Relaxed surfaces of Ag2Se (P212121)

Miller indices refer to the conventional cell with roughly a = 4.3 Å, b = 7.1 Å, c = 7.8 Å. A slab's termination, or an adsorbate's site, needn't be the most stable one. Unless it was free, the lattice is the bulk crystal's, which may come from another functional.

A (101) slab (24 Ag and 12 Se atoms), relaxed in r2SCAN with the first 12 atoms held:
36
Lattice="7.0673 0 0 0 8.8808 0 0 0 25.1274" pbc="T T F"
Ag 5.433 2.547 11.046
Ag 2.699 4.119 11.103
Ag 1.635 6.897 11.203
Se 0.049 4.676 11.76
Se 3.485 1.41 12.438
Ag 4.369 7.733 12.535
Ag 0.835 2.257 12.593
Se 7.019 8.579 12.69
Se 3.583 5.314 13.368
Ag 5.168 3.093 13.925
Ag 6.232 5.871 14.024
Ag 1.899 7.443 14.082
Se 6.894 6.143 6.393
Ag 6.647 8.386 7.511
Ag 4.993 5.027 7.58
Ag 0.601 4.027 7.86
Ag 1.688 6.571 8.103
Se 3.158 3.634 8.587
Ag 4.161 1.243 8.83
Se 6.822 1.7 8.757
Se 3.555 7.612 9.458
Ag 1.744 0.79 10.209
Ag 6.175 8.145 10.242
Ag 5.062 5.487 10.356
Ag 1.528 4.502 14.772
Ag 5.278 0.32 14.918
Ag 2.642 1.845 14.885
Se 0.022 2.378 15.669
Ag 0.628 8.747 16.297
Se 3.288 8.29 16.371
Se 6.691 6.356 16.541
Ag 5.221 3.419 17.025
Ag 4.135 5.963 17.267
Ag 1.46 4.963 17.547
Ag 3.113 1.604 17.616
Se 3.36 3.847 18.734

A (001) slab (16 Ag and 8 Se atoms), relaxed in r2SCAN:
24
Lattice="4.4406 0 0 0 7.0673 0 0 0 28.4253" pbc="T T F"
Se 3.852 3.446 6.858
Ag 1.606 2.777 7.894
Ag 2.787 5.425 8.024
Ag 3.816 1.212 8.512
Se 1.612 0.042 9.527
Ag 0.438 4.63 9.746
Se 2.695 3.564 11.036
Ag 0.163 1.699 11.311
Ag 3.123 6.227 11.699
Ag 0.871 4.422 12.811
Ag 2.351 1.907 13.185
Se 0.526 7.062 13.484
Se 3.914 3.528 14.941
Ag 2.09 5.441 15.24
Ag 3.569 0.888 15.615
Ag 1.317 2.693 16.726
Ag 4.277 5.232 17.115
Se 1.746 0.03 17.389
Ag 4.003 1.096 18.679
Se 2.829 3.575 18.898
Ag 0.625 4.746 19.914
Ag 1.653 1.891 20.401
Ag 2.834 6.31 20.531
Se 0.589 6.98 21.568
